Relaxed point defects in NaBiO3 (R-3c)

Each is one defect in a periodic cell, named by the atoms that it adds and removes. Nearby atoms may have rearranged, and its site needn't be the most stable one. Unless it was free, the lattice is the bulk crystal's, which may come from another functional.

Na in place of one Bi atom (Bi11Na13O36, charge -3, atomic moments summing to 0.8 μB), relaxed in r2SCAN:
60
Lattice="-8.3598 -4.8265 0 -8.3598 4.8265 0 -2.7866 -1.6088 -10.8705" pbc="T T T"
Bi -8.364 -4.83 -10.726
Bi -11.153 0.01 -10.722
Bi -5.57 -0.002 -10.723
O -12.111 -4.596 -9.688
O -15.052 -3.386 -9.662
O -9.476 -3.376 -9.674
O -17.431 -1.694 -9.687
O -11.845 -1.682 -9.664
O -6.29 -1.688 -9.685
O -14.91 0.231 -9.674
O -9.33 0.224 -9.687
O -12.275 1.458 -9.68
Na -13.938 -1.612 -8.45
Na -8.361 -1.612 -8.508
Na -2.786 -1.607 -8.247
Na -11.125 -3.212 -7.574
Na -5.581 -3.206 -7.578
Na -8.357 1.59 -7.567
O -17.731 -1.407 -6.756
O -3.855 -0.172 -6.762
O -11.843 1.573 -6.773
O -8.996 -3.127 -6.699
O -6.719 -1.405 -6.691
O -9.358 -0.296 -6.696
O -14.626 -3.131 -6.603
O -12.267 -1.464 -6.604
O -14.895 -0.24 -6.604
Bi -16.787 -0.044 -5.598
Bi -5.498 -0.041 -5.583
Bi -11.156 0.074 -5.602
Bi -13.935 -1.607 -5.261
Bi -8.356 -1.608 -5.329
Na -2.791 -1.607 -5.196
O -7.58 -3.271 -4.309
O -10.196 -1.463 -4.311
O -7.323 -0.091 -4.309
O -15.712 -1.342 -4.191
O -12.816 -0.198 -4.196
O -4.929 1.554 -4.179
O -9.877 -4.887 -4.14
O -4.756 -1.272 -4.128
O -10.443 1.333 -4.137
Na -11.184 -3.298 -3.292
Na -13.862 1.635 -3.302
Na -8.415 1.669 -3.29
Na -8.332 -4.79 -2.4
Na -11.139 -0.038 -2.399
Na -5.618 0.008 -2.397
O -7.241 -3.04 -1.203
O -10.177 -1.836 -1.185
O -4.61 -1.847 -1.185
O -13.23 0.076 -1.191
O -7.67 0.081 -1.186
O -2.097 0.084 -1.197
O -10.032 1.766 -1.195
O -4.455 1.775 -1.193
O -7.389 2.98 -1.191
Bi -13.935 -1.611 -0.138
Bi -8.363 -1.606 -0.133
Bi -2.794 -1.61 -0.146

Bi in place of one O atom (Bi13Na12O35, charge +1), loosely relaxed in r2SCAN:
60
Lattice="-8.3598 -4.8265 0 -8.3598 4.8265 0 -2.7866 -1.6088 -10.8705" pbc="T T T"
Bi -8.436 1.579 -10.855
Bi -16.759 -0.047 -10.671
Bi -11.237 0.022 -10.668
O -9.604 -3.564 -9.612
O -11.882 -1.628 -9.62
O -14.96 0.288 -9.606
O -12.354 1.551 -9.64
O -17.403 -1.708 -9.542
O -6.396 -1.725 -9.523
O -9.466 0.284 -9.533
O -15.212 -3.476 -9.316
Na -8.578 -1.722 -8.804
Na -13.969 -1.491 -8.68
Na -10.929 2.854 -8.466
Bi -5.599 -0.088 -8.391
Na -10.976 -3.054 -7.723
Na -13.977 1.469 -7.728
Na -8.322 1.742 -7.581
O -8.871 -3.103 -6.775
O -6.477 -1.245 -6.674
O -14.897 -0.371 -6.727
O -9.261 -0.201 -6.723
O -12.252 -1.436 -6.649
O -11.817 1.763 -6.617
O -9.486 3.433 -6.647
O -6.128 1.539 -6.547
O -3.739 -0.165 -6.435
Bi -16.653 0.021 -5.65
Bi -11.101 0.035 -5.651
Bi -8.321 -1.576 -5.393
Bi -13.88 -1.569 -5.281
Bi -5.473 0.021 -5.204
Bi -11.047 3.223 -5.212
O -7.547 -3.25 -4.384
O -10.145 -1.374 -4.425
O -9.895 -4.962 -4.256
O -15.7 -1.345 -4.277
O -12.766 -0.099 -4.286
O -10.353 1.508 -4.256
O -7.24 -0.251 -4.137
O -13.265 -3.18 -4.044
O -4.449 -1.37 -4.032
Na -11.07 -3.209 -3.538
Na -13.931 1.579 -3.076
Na -8.288 1.629 -3.04
Na -16.714 -0.024 -2.292
Na -11.195 0.082 -2.337
Na -5.553 -0.032 -2.045
O -10.18 -1.914 -1.927
O -2.283 -0.095 -1.466
O -7.083 -3.165 -1.293
O -7.626 0.202 -1.181
O -4.63 1.826 -1.206
O -4.644 -1.871 -1.13
O -10.093 1.791 -1.149
O -7.448 3.04 -1.071
O -13.102 -0.031 -0.975
Bi -11.041 -3.095 -0.488
Bi -8.362 -1.585 -0.354
Bi -2.865 -1.596 -0.103

Bi in place of one O atom (Bi13Na12O35, charge +3), loosely relaxed in r2SCAN:
60
Lattice="-8.3598 -4.8265 0 -8.3598 4.8265 0 -2.7866 -1.6088 -10.8705" pbc="T T T"
Bi -11.191 0.112 -10.759
Bi -8.417 -4.858 -10.65
O -11.891 -1.773 -9.986
O -9.769 -3.496 -9.728
O -17.407 -1.691 -9.558
O -6.298 -1.592 -9.619
O -9.423 0.249 -9.614
O -15.013 0.355 -9.57
O -12.363 1.453 -9.616
O -15.134 -3.451 -9.374
Na -8.533 -1.74 -8.804
Na -13.927 -1.451 -8.734
Na -10.933 2.769 -8.442
Bi -5.619 -0.048 -8.138
Na -10.989 -3.119 -7.663
Na -14.001 1.436 -7.648
Na -8.343 1.721 -7.575
O -8.888 -3.158 -6.817
O -14.944 -0.45 -6.751
O -12.306 -1.472 -6.697
O -9.325 -0.264 -6.727
O -9.554 3.399 -6.66
O -6.522 -1.323 -6.603
O -11.874 1.728 -6.599
O -6.232 1.447 -6.464
O -3.86 -0.206 -6.398
Bi -16.695 -0.034 -5.667
Bi -11.159 -0.009 -5.648
Bi -8.4 -1.649 -5.394
Bi -13.918 -1.614 -5.288
Bi -11.094 3.189 -5.204
Bi -5.553 -0.05 -5.079
O -7.601 -3.304 -4.395
O -10.221 -1.445 -4.413
O -9.953 -4.975 -4.273
O -15.738 -1.381 -4.291
O -12.809 -0.151 -4.292
O -10.402 1.459 -4.262
O -7.355 -0.338 -4.097
O -4.946 1.618 -4.004
O -4.452 -1.399 -3.947
Na -11.084 -3.214 -3.367
Na -8.314 1.625 -3.17
Na -13.966 1.549 -3.1
Na -16.754 -0.068 -2.366
Na -11.194 0.071 -2.342
Na -5.245 0.163 -2.008
O -9.847 -1.77 -1.678
O -2.273 -0.038 -1.402
O -7.208 -3.119 -1.28
O -7.419 0.361 -1.308
O -10.072 1.851 -1.193
O -4.309 2.032 -1.228
O -4.731 -1.803 -1.06
O -7.356 3.105 -1.103
O -13.165 0.08 -1.028
Bi -8.135 -1.39 -0.589
Bi -10.864 -3.095 -0.262
Bi -2.882 -1.579 -0.097
Bi -13.912 -1.609 -0.01

Bi in place of one O atom (Bi13Na12O35, charge +5), loosely relaxed in r2SCAN:
60
Lattice="-8.3598 -4.8265 0 -8.3598 4.8265 0 -2.7866 -1.6088 -10.8705" pbc="T T T"
Bi -11.267 0.053 -10.705
Bi -8.442 -4.809 -10.596
O -14.986 -3.54 -9.775
O -11.933 -1.778 -9.772
O -6.236 -1.474 -9.761
O -9.44 0.287 -9.66
O -9.781 -3.514 -9.581
O -12.408 1.454 -9.605
O -17.322 -1.696 -9.504
O -15.054 0.43 -9.518
Na -8.504 -1.67 -8.708
Na -13.976 -1.413 -8.708
Na -10.88 2.727 -8.441
Bi -5.345 0.046 -8.162
Na -13.883 1.453 -7.56
Na -10.897 -3.083 -7.544
Na -8.312 1.66 -7.525
O -8.777 -3.128 -6.793
O -6.378 -1.234 -6.759
O -14.861 -0.422 -6.761
O -9.249 -0.289 -6.685
O -6.081 1.466 -6.66
O -9.468 3.407 -6.673
O -12.195 -1.443 -6.645
O -11.766 1.713 -6.584
O -3.762 -0.186 -6.496
Bi -16.614 -0.028 -5.677
Bi -11.06 -0.001 -5.571
Bi -8.314 -1.643 -5.351
Bi -13.837 -1.564 -5.302
Bi -5.458 -0.035 -5.167
Bi -10.999 3.178 -5.218
O -7.513 -3.301 -4.373
O -9.886 -4.965 -4.295
O -15.664 -1.392 -4.32
O -10.078 -1.393 -4.286
O -12.727 -0.152 -4.245
O -10.329 1.483 -4.216
O -13.242 -3.202 -4.108
O -7.227 -0.295 -4.144
O -4.383 -1.381 -4.023
Na -11.051 -3.231 -3.529
Na -8.288 1.657 -3.153
Na -13.894 1.548 -3.103
Na -8.404 -4.8 -2.391
Na -11.205 0.035 -2.329
Na -5.636 -0.037 -2.17
O -2.295 -0.024 -1.407
O -4.787 1.952 -1.442
O -10.121 -1.938 -1.256
O -7.683 0.229 -1.253
O -7.3 -3.073 -1.17
O -13.305 0.142 -1.096
O -10.151 1.749 -1.142
O -7.587 3.107 -1.112
O -4.762 -1.771 -1.036
Bi -3.106 1.58 -0.404
Bi -8.292 -1.473 -0.329
Bi -2.89 -1.643 -0.113
Bi -14.132 -1.513 -0.129

Bi in place of one O atom (Bi13Na12O35, charge +2, atomic moments summing to 0.8 μB), loosely relaxed in r2SCAN:
60
Lattice="-8.3598 -4.8265 0 -8.3598 4.8265 0 -2.7866 -1.6088 -10.8705" pbc="T T T"
Bi -8.369 1.578 -10.856
Bi -11.212 0.067 -10.728
Bi -16.781 -0.065 -10.65
O -11.898 -1.732 -9.863
O -9.715 -3.565 -9.672
O -6.348 -1.66 -9.567
O -9.439 0.241 -9.582
O -15.007 0.326 -9.573
O -12.366 1.478 -9.62
O -17.391 -1.728 -9.528
O -15.164 -3.471 -9.331
Na -8.562 -1.763 -8.825
Na -13.936 -1.464 -8.726
Na -10.933 2.8 -8.463
Bi -5.608 -0.072 -8.254
Na -11 -3.101 -7.704
Na -13.991 1.457 -7.692
Na -8.322 1.745 -7.563
O -8.887 -3.121 -6.805
O -12.285 -1.436 -6.687
O -14.93 -0.408 -6.745
O -9.298 -0.214 -6.721
O -6.508 -1.273 -6.64
O -11.854 1.759 -6.604
O -9.529 3.428 -6.65
O -6.172 1.487 -6.509
O -3.812 -0.179 -6.402
Bi -16.68 0.005 -5.66
Bi -11.137 0.026 -5.648
Bi -8.374 -1.606 -5.4
Bi -13.905 -1.586 -5.293
Bi -11.077 3.218 -5.201
Bi -5.521 -0.01 -5.123
O -7.576 -3.264 -4.398
O -10.199 -1.408 -4.426
O -9.932 -4.95 -4.262
O -15.724 -1.355 -4.289
O -12.791 -0.126 -4.29
O -10.385 1.494 -4.256
O -7.311 -0.295 -4.116
O -4.452 -1.372 -3.971
O -4.939 1.645 -4.017
Na -11.091 -3.19 -3.415
Na -13.948 1.565 -3.089
Na -8.301 1.642 -3.115
Na -16.739 -0.08 -2.331
Na -11.197 0.078 -2.331
Na -5.359 0.085 -2.016
O -10 -1.849 -1.793
O -2.283 -0.068 -1.423
O -7.135 -3.208 -1.296
O -7.495 0.332 -1.285
O -10.088 1.834 -1.182
O -4.41 1.935 -1.202
O -4.705 -1.846 -1.081
O -7.385 3.084 -1.077
O -13.113 0.014 -0.982
Bi -8.217 -1.466 -0.556
Bi -10.898 -3.104 -0.335
Bi -2.886 -1.596 -0.093

Bi in place of one O atom (Bi13Na12O35, charge +4, atomic moments summing to 0.8 μB), loosely relaxed in r2SCAN:
60
Lattice="-8.3598 -4.8265 0 -8.3598 4.8265 0 -2.7866 -1.6088 -10.8705" pbc="T T T"
Bi -11.221 0.094 -10.739
Bi -8.418 -4.821 -10.616
O -11.915 -1.765 -9.899
O -9.774 -3.491 -9.662
O -6.236 -1.493 -9.703
O -15.019 -3.482 -9.573
O -9.423 0.29 -9.634
O -12.383 1.452 -9.613
O -17.342 -1.685 -9.52
O -15.031 0.432 -9.532
Na -8.513 -1.695 -8.781
Na -13.935 -1.405 -8.742
Na -10.885 2.702 -8.447
Bi -5.467 0.001 -8.099
Na -10.935 -3.109 -7.604
Na -13.954 1.426 -7.59
Na -8.314 1.686 -7.561
O -8.827 -3.162 -6.825
O -14.914 -0.465 -6.761
O -12.264 -1.482 -6.671
O -6.457 -1.3 -6.668
O -9.302 -0.29 -6.719
O -9.523 3.382 -6.665
O -11.831 1.709 -6.589
O -6.182 1.433 -6.533
O -3.823 -0.198 -6.42
Bi -16.664 -0.046 -5.677
Bi -11.123 -0.025 -5.615
Bi -8.367 -1.663 -5.392
Bi -13.889 -1.61 -5.293
Bi -11.059 3.171 -5.208
Bi -5.522 -0.065 -5.1
O -7.567 -3.316 -4.397
O -10.16 -1.443 -4.366
O -9.933 -4.976 -4.291
O -15.714 -1.399 -4.306
O -12.784 -0.162 -4.276
O -10.375 1.453 -4.245
O -7.316 -0.342 -4.115
O -4.426 -1.414 -3.972
O -4.94 1.606 -4.035
Na -11.088 -3.236 -3.423
Na -8.315 1.622 -3.161
Na -13.964 1.542 -3.088
Na -8.414 -4.849 -2.376
Na -11.223 0.094 -2.344
Na -5.404 0.097 -2.059
O -9.966 -1.792 -1.538
O -2.292 -0.023 -1.414
O -7.524 0.313 -1.281
O -4.515 2.011 -1.327
O -7.245 -3.094 -1.225
O -10.101 1.82 -1.179
O -4.742 -1.785 -1.05
O -13.219 0.126 -1.054
O -7.458 3.123 -1.106
Bi -8.205 -1.418 -0.474
Bi -11.14 -3.119 -0.299
Bi -14.005 -1.55 -0.073
Bi -2.88 -1.592 -0.114

Bi in place of one Na atom (Bi13Na11O36, charge +4), loosely relaxed in r2SCAN:
60
Lattice="-8.3598 -4.8265 0 -8.3598 4.8265 0 -2.7866 -1.6088 -10.8705" pbc="T T T"
Bi -8.351 -4.778 -10.689
Bi -11.109 -0.018 -10.68
Bi -5.61 -0.019 -10.699
O -12.02 -4.808 -9.631
O -15.103 -3.417 -9.632
O -9.503 -3.425 -9.576
O -17.638 -1.665 -9.603
O -11.793 -1.711 -9.621
O -6.227 -1.69 -9.604
O -14.893 0.292 -9.642
O -9.348 0.279 -9.593
O -12.137 1.641 -9.595
Na -13.934 -1.613 -8.626
Na -8.349 -1.606 -8.526
Bi -2.777 -1.596 -8.475
Na -5.691 -3.249 -7.668
Na -11.096 -3.038 -7.651
Na -8.239 1.515 -7.668
O -3.712 -0.348 -6.828
O -11.73 1.805 -6.797
O -9.592 3.427 -6.807
O -14.52 -3.111 -6.748
O -12.281 -1.339 -6.703
O -14.946 -0.287 -6.727
O -9.02 -3.088 -6.639
O -6.714 -1.422 -6.649
O -9.328 -0.24 -6.61
Bi -5.613 0.034 -5.654
Bi -8.317 -4.768 -5.632
Bi -11.124 -0.023 -5.584
Bi -13.925 -1.582 -5.345
Bi -8.348 -1.586 -5.228
Bi -2.774 -1.58 -5.219
O -13.18 -3.293 -4.353
O -9.989 -4.961 -4.307
O -15.78 -1.392 -4.343
O -4.602 -1.304 -4.319
O -12.836 -0.085 -4.305
O -10.478 1.539 -4.261
O -7.667 -3.303 -4.226
O -10.167 -1.326 -4.195
O -7.201 -0.13 -4.245
Na -11.149 -3.205 -3.181
Na -5.589 -3.16 -3.171
Na -8.318 1.609 -3.169
Na -8.339 -4.803 -2.285
Na -5.578 0.016 -2.332
Na -11.142 -0.009 -2.224
O -7.209 -3.034 -1.17
O -4.615 -1.85 -1.197
O -7.657 0.102 -1.18
O -2.109 0.096 -1.188
O -4.434 1.775 -1.214
O -7.395 2.964 -1.163
O -10.148 -1.85 -1.024
O -13.257 0.068 -1.037
O -10.021 1.802 -1.044
Bi -8.29 -1.585 -0.129
Bi -2.837 -1.558 -0.149
Bi -5.587 3.147 -0.145

Bi in place of one Na atom (Bi13Na11O36, charge +2), loosely relaxed in r2SCAN:
60
Lattice="-8.3598 -4.8265 0 -8.3598 4.8265 0 -2.7866 -1.6088 -10.8705" pbc="T T T"
Bi -8.339 -4.804 -10.732
Bi -11.131 -0.026 -10.733
Bi -5.595 0.002 -10.739
O -12.107 -4.641 -9.653
O -15.078 -3.396 -9.669
O -11.822 -1.71 -9.676
O -14.895 0.265 -9.671
O -9.51 -3.442 -9.631
O -17.465 -1.676 -9.647
O -6.196 -1.686 -9.635
O -9.359 0.285 -9.64
O -12.217 1.48 -9.643
Na -13.936 -1.617 -8.61
Na -8.358 -1.621 -8.589
Bi -2.784 -1.606 -8.532
Na -11.151 -3.09 -7.67
Na -14.032 1.541 -7.664
Na -8.26 1.535 -7.669
O -14.552 -3.139 -6.699
O -9.042 -3.136 -6.655
O -12.296 -1.381 -6.679
O -6.705 -1.442 -6.656
O -14.954 -0.302 -6.686
O -3.732 -0.303 -6.681
O -11.796 1.752 -6.675
O -9.553 3.38 -6.677
O -9.353 -0.258 -6.642
Bi -8.356 -4.819 -5.605
Bi -11.151 -0.013 -5.59
Bi -5.593 0 -5.615
Bi -13.939 -1.609 -5.311
Bi -8.364 -1.611 -5.28
Bi -2.791 -1.605 -5.184
O -15.766 -1.384 -4.28
O -7.238 -0.16 -4.258
O -12.831 -0.144 -4.27
O -4.873 1.517 -4.281
O -10.008 -4.983 -4.237
O -7.684 -3.311 -4.241
O -10.177 -1.356 -4.238
O -4.622 -1.346 -4.243
O -10.48 1.506 -4.22
Na -11.149 -3.203 -3.174
Na -5.598 -3.216 -3.168
Na -8.351 1.591 -3.173
Na -16.714 0.002 -2.306
Na -11.146 -0.002 -2.277
Na -5.576 0.01 -2.328
O -7.227 -3.061 -1.191
O -10.16 -1.861 -1.159
O -4.6 -1.836 -1.202
O -13.249 0.078 -1.155
O -7.652 0.076 -1.208
O -2.085 0.086 -1.193
O -10.015 1.794 -1.165
O -4.454 1.77 -1.219
O -7.394 2.976 -1.184
Bi -13.939 -1.632 -0.161
Bi -8.337 -1.61 -0.162
Bi -2.796 -1.593 -0.156

Bi in place of one Na atom (Bi13Na11O36, charge +3, atomic moments summing to 0.9 μB), loosely relaxed in r2SCAN:
60
Lattice="-8.3598 -4.8265 0 -8.3598 4.8265 0 -2.7866 -1.6088 -10.8705" pbc="T T T"
Bi -8.344 -4.791 -10.719
Bi -11.12 -0.029 -10.716
Bi -5.605 -0.007 -10.721
O -15.091 -3.402 -9.656
O -11.812 -1.716 -9.659
O -14.892 0.273 -9.665
O -12.072 -4.707 -9.635
O -9.506 -3.436 -9.613
O -17.532 -1.67 -9.625
O -6.209 -1.69 -9.622
O -9.358 0.282 -9.621
O -12.19 1.541 -9.624
Na -13.935 -1.616 -8.618
Na -8.36 -1.616 -8.57
Bi -11.143 3.218 -8.505
Na -5.694 -3.281 -7.669
Na -11.134 -3.074 -7.668
Na -8.248 1.517 -7.667
O -14.538 -3.139 -6.722
O -9.038 -3.126 -6.652
O -12.296 -1.373 -6.692
O -6.713 -1.444 -6.656
O -14.957 -0.309 -6.706
O -3.725 -0.332 -6.745
O -11.775 1.764 -6.726
O -9.573 3.385 -6.732
O -9.349 -0.26 -6.633
Bi -8.346 -4.807 -5.622
Bi -11.146 -0.028 -5.593
Bi -5.605 0.003 -5.635
Bi -13.937 -1.61 -5.327
Bi -8.364 -1.61 -5.263
Bi -2.791 -1.606 -5.197
O -10.005 -4.984 -4.269
O -15.779 -1.398 -4.312
O -4.62 -1.339 -4.277
O -7.229 -0.155 -4.259
O -12.84 -0.127 -4.288
O -4.853 1.511 -4.312
O -7.686 -3.318 -4.239
O -10.178 -1.351 -4.223
O -10.488 1.508 -4.235
Na -11.147 -3.206 -3.175
Na -5.606 -3.205 -3.176
Na -8.347 1.587 -3.175
Na -16.71 0 -2.307
Na -11.148 -0.006 -2.256
Na -5.575 0.012 -2.336
O -7.221 -3.059 -1.185
O -4.607 -1.841 -1.205
O -7.655 0.083 -1.203
O -2.092 0.092 -1.189
O -4.449 1.769 -1.216
O -7.397 2.969 -1.177
O -10.155 -1.861 -1.103
O -13.256 0.071 -1.109
O -10.018 1.796 -1.118
Bi -8.314 -1.604 -0.153
Bi -2.814 -1.577 -0.158
Bi -5.586 3.172 -0.155

One interstitial Na atom (Bi28Na29O84, charge +1), relaxed in r2SCAN:
141
Lattice="-2.7866 -8.0442 10.8705 -8.3598 -1.6088 -10.8705 5.5732 -6.4354 -10.8705" pbc="T T T"
Na -2.795 -7.976 -19.507
O -1.126 -7.898 -17.503
O -3.767 -6.72 -17.538
O -3.444 -9.664 -17.443
Bi -2.789 -8.041 -16.164
O -4.605 -7.811 -15.133
O 0.976 -7.796 -15.11
O -1.672 -6.604 -15.113
O -4.878 -4.925 -15.123
O -4.488 -11.493 -14.979
O -2.125 -9.679 -14.981
Na -5.553 -6.447 -13.182
Na 0.002 -6.434 -13.151
Na -2.782 -11.264 -13.015
O -7.306 -3.468 -12.202
O -4.449 -14.316 -12.059
O -4.591 -8.293 -12.056
O 0.979 -8.292 -12.054
O -2.096 -6.36 -12.073
O 3.49 -6.351 -12.059
O -4.449 -4.674 -12.063
O -4.883 -11.169 -12.048
O -1.648 -9.493 -12.049
Bi -5.572 -12.865 -11.014
Bi -2.773 -8.05 -11.012
Bi 2.788 -8.035 -11.016
Bi -5.557 -3.225 -11.019
Bi 0.014 -9.659 -10.702
Bi -5.57 -9.646 -10.702
Bi -2.774 -4.835 -10.721
O -3.916 -13.052 -9.651
O -0.667 -11.352 -9.652
O -6.26 -11.338 -9.659
O -3.763 -9.391 -9.651
O 1.845 -9.408 -9.666
O -6.706 -8.19 -9.664
O -1.109 -8.22 -9.655
O -3.44 -6.524 -9.66
O -6.634 -4.604 -9.738
O -0.972 -4.572 -9.67
O 2.141 -6.524 -9.648
O -3.925 -3.422 -9.649
Na -2.779 -11.263 -8.59
Na -5.5 -6.467 -8.629
Na 0.003 -6.427 -8.601
Na -8.357 -4.83 -8.155
Na -5.575 -12.852 -7.707
Na -0.003 -12.887 -7.706
Na -8.358 -8.117 -7.676
Na -2.761 -8.044 -7.706
Na 2.732 -8.022 -7.672
Na -5.512 -3.192 -7.683
Na 0.008 -3.216 -7.718
O 1.654 -6.263 -6.656
O -3.928 -6.247 -6.67
O -3.456 -3.13 -6.656
O -3.473 -12.791 -6.638
O -6.693 -11.077 -6.647
O -1.117 -11.1 -6.636
O -3.757 -9.903 -6.632
O 1.831 -9.91 -6.626
O -6.266 -7.952 -6.63
O -0.666 -7.976 -6.646
O -6.637 -5.064 -6.574
O -0.972 -5.087 -6.648
Bi -2.791 -14.481 -5.585
Bi -5.564 -9.655 -5.581
Bi 0.003 -9.665 -5.58
Bi -2.782 -4.825 -5.609
Bi 2.785 -4.832 -5.61
Bi -8.35 -11.268 -5.293
Bi -2.784 -11.267 -5.284
Bi 2.785 -11.278 -5.287
Bi -5.558 -6.441 -5.292
Bi 0 -6.447 -5.294
Bi -8.356 -4.833 -5.322
Bi -2.789 -1.606 -5.295
O -1.819 -6.194 -4.257
O -4.454 -4.984 -4.26
O 1.13 -5.008 -4.256
O -2.109 -3.306 -4.254
O -2.105 -12.961 -4.232
O -4.593 -11.014 -4.234
O 0.979 -11.028 -4.24
O -7.233 -9.827 -4.235
O -1.656 -9.834 -4.229
O -4.871 -8.128 -4.241
O 0.69 -8.135 -4.236
O -7.309 -6.197 -4.112
Na -0.003 -3.228 -3.297
Na -5.576 -12.873 -3.159
Na -0.013 -12.871 -3.158
Na -2.774 -8.06 -3.157
Na -8.353 -8.069 -3.122
Na 2.771 -8.032 -3.121
Na -5.545 -3.206 -3.122
Na -5.562 -9.654 -2.276
Na 0.007 -9.656 -2.276
Na -2.8 -4.851 -2.31
O 0.66 -4.812 -1.328
O -1.7 -2.994 -1.33
O -1.656 -12.709 -1.201
O -4.594 -11.518 -1.202
O 0.987 -11.516 -1.204
O -7.659 -9.572 -1.183
O -2.091 -9.568 -1.198
O -4.446 -7.872 -1.206
O 1.125 -7.882 -1.184
O -7.386 -6.695 -1.178
O -1.811 -6.683 -1.19
O -4.877 -4.747 -1.185
Bi -2.782 -11.265 -0.154
Bi -5.575 -6.444 -0.142
Bi -0.005 -6.447 -0.144
Bi 0.005 -3.221 -0.117
Bi 0.004 -12.864 0.151
Bi -8.363 -8.053 0.168
Bi -2.791 -8.052 0.151
O -0.661 -4.824 1.133
O -1.051 -1.844 1.133
O 1.8 -12.595 1.212
O -1.124 -11.434 1.201
O -9.06 -9.766 1.2
O -3.468 -9.744 1.199
O -6.555 -7.802 1.214
O -0.993 -7.762 1.225
O -3.922 -6.631 1.212
Na -2.844 -4.877 2.249
Na -5.564 -9.663 2.265
Na -0.006 -9.656 2.266
O -0.674 -11.179 4.218
O -3.914 -9.484 4.218
O -6.563 -8.306 4.224
O -0.975 -8.317 4.219
O -3.438 -6.349 4.206
O -1.057 -4.597 4.299
Bi -2.781 -8.055 5.264
O -1.806 -9.405 6.613
O -4.447 -8.206 6.618
O -2.08 -6.531 6.614
Na -2.787 -8.026 8.559

One Na vacancy (Bi28Na27O84, charge -1), loosely relaxed in r2SCAN:
139
Lattice="-2.7866 -8.0442 10.8705 -8.3598 -1.6088 -10.8705 5.5732 -6.4354 -10.8705" pbc="T T T"
O -3.505 -9.608 -17.467
O -1.068 -7.889 -17.462
O -3.777 -6.636 -17.461
Bi -2.785 -8.045 -16.213
O -4.448 -11.464 -15.081
O -2.104 -9.73 -15.103
O -4.587 -7.799 -15.106
O 1.004 -7.775 -15.081
O -1.672 -6.612 -15.102
O -4.918 -4.899 -15.08
Na -2.785 -11.274 -13.151
Na -5.582 -6.43 -13.15
Na 0.012 -6.428 -13.148
O -4.45 -14.31 -12.091
O -4.893 -11.173 -12.091
O -1.668 -9.489 -12.086
O -4.596 -8.289 -12.083
O 0.977 -8.307 -12.092
O -2.092 -6.355 -12.083
O 3.473 -6.355 -12.091
O -4.438 -4.654 -12.093
O -7.38 -3.469 -12.09
Bi -5.581 -12.871 -11.042
Bi 2.79 -8.055 -11.044
Bi -2.786 -8.046 -11.033
Bi -5.567 -3.213 -11.043
Bi -5.575 -9.65 -10.736
Bi -0.003 -9.659 -10.737
Bi -2.78 -4.828 -10.736
O -3.897 -13.019 -9.708
O -0.691 -11.351 -9.685
O -6.252 -11.332 -9.686
O -3.763 -9.401 -9.685
O 1.791 -9.406 -9.686
O -6.698 -8.211 -9.683
O -1.127 -8.218 -9.683
O -3.471 -6.523 -9.686
O 2.072 -6.522 -9.712
O -6.536 -4.602 -9.711
O -0.972 -4.58 -9.684
O -3.9 -3.404 -9.684
Na -2.789 -11.266 -8.607
Na -5.573 -6.435 -8.606
Na 0.002 -6.44 -8.606
Na -5.538 -13.015 -7.779
Na 2.897 -7.946 -7.781
Na -5.712 -3.174 -7.781
Na 0.001 -12.87 -7.734
Na -8.357 -8.046 -7.737
Na -2.785 -8.046 -7.745
Na 0.002 -3.22 -7.733
O -1.11 -11.084 -6.659
O -3.751 -9.902 -6.656
O -6.255 -7.978 -6.661
O -0.693 -7.953 -6.659
O -3.912 -6.279 -6.658
O -0.992 -5.073 -6.657
O -3.452 -12.788 -6.641
O -6.68 -11.132 -6.649
O 1.835 -9.873 -6.647
O 1.656 -6.252 -6.641
O -6.559 -5.094 -6.64
O -3.511 -3.128 -6.65
Bi -2.782 -14.476 -5.56
Bi -5.567 -9.673 -5.612
Bi 0.012 -9.639 -5.611
Bi -8.358 -4.834 -5.563
Bi -2.806 -4.825 -5.612
Bi 2.781 -4.827 -5.562
Bi -8.359 -11.268 -5.303
Bi -2.774 -11.256 -5.302
Bi 2.79 -11.26 -5.304
Bi -5.573 -6.451 -5.303
Bi -0.013 -6.43 -5.303
Bi -2.79 -1.609 -5.302
O -4.587 -11.014 -4.251
O 0.974 -11.01 -4.265
O -7.234 -9.823 -4.263
O -1.655 -9.813 -4.257
O -4.886 -8.143 -4.257
O -1.825 -6.184 -4.26
O -2.103 -3.307 -4.262
O -2.093 -12.938 -4.228
O 0.681 -8.12 -4.248
O -7.373 -6.204 -4.233
O -4.458 -5.005 -4.249
O 1.102 -4.998 -4.23
Na -5.581 -12.88 -3.169
Na 0.017 -12.874 -3.166
Na -8.373 -8.061 -3.165
Na -2.791 -8.046 -3.171
Na 2.795 -8.048 -3.17
Na -5.577 -3.209 -3.17
Na -0.008 -3.202 -3.166
Na -5.572 -9.656 -2.297
Na 0.003 -9.651 -2.297
Na -2.787 -4.825 -2.298
O -1.65 -12.695 -1.216
O -4.584 -11.518 -1.219
O 0.977 -11.516 -1.241
O -7.673 -9.569 -1.241
O -2.099 -9.569 -1.217
O -4.446 -7.877 -1.22
O 1.124 -7.865 -1.222
O -7.381 -6.701 -1.214
O -1.81 -6.689 -1.218
O -4.894 -4.752 -1.219
O 0.677 -4.738 -1.214
O -1.659 -3.049 -1.244
Bi -2.78 -11.264 -0.162
Bi -5.575 -6.442 -0.163
Bi -0.002 -6.433 -0.164
Bi 0.018 -12.874 0.14
Bi -8.368 -8.06 0.14
Bi -2.786 -8.046 0.135
Bi -0.006 -3.205 0.14
O 1.785 -12.552 1.196
O -1.128 -11.435 1.191
O -8.971 -9.753 1.197
O -3.481 -9.737 1.184
O -6.547 -7.791 1.189
O -0.974 -7.804 1.183
O -3.905 -6.6 1.186
O -0.684 -4.918 1.188
O -1.175 -1.841 1.2
Na -5.599 -9.662 2.268
Na 0.019 -9.675 2.267
Na -2.78 -4.802 2.267
O -0.699 -11.186 4.239
O -3.912 -9.486 4.212
O -6.547 -8.279 4.243
O -0.973 -8.299 4.214
O -3.47 -6.348 4.211
O -1.109 -4.669 4.238
Bi -2.786 -8.045 5.263
O -1.81 -9.395 6.616
O -4.443 -8.219 6.619
O -2.11 -6.524 6.62
Na -2.785 -8.044 8.586
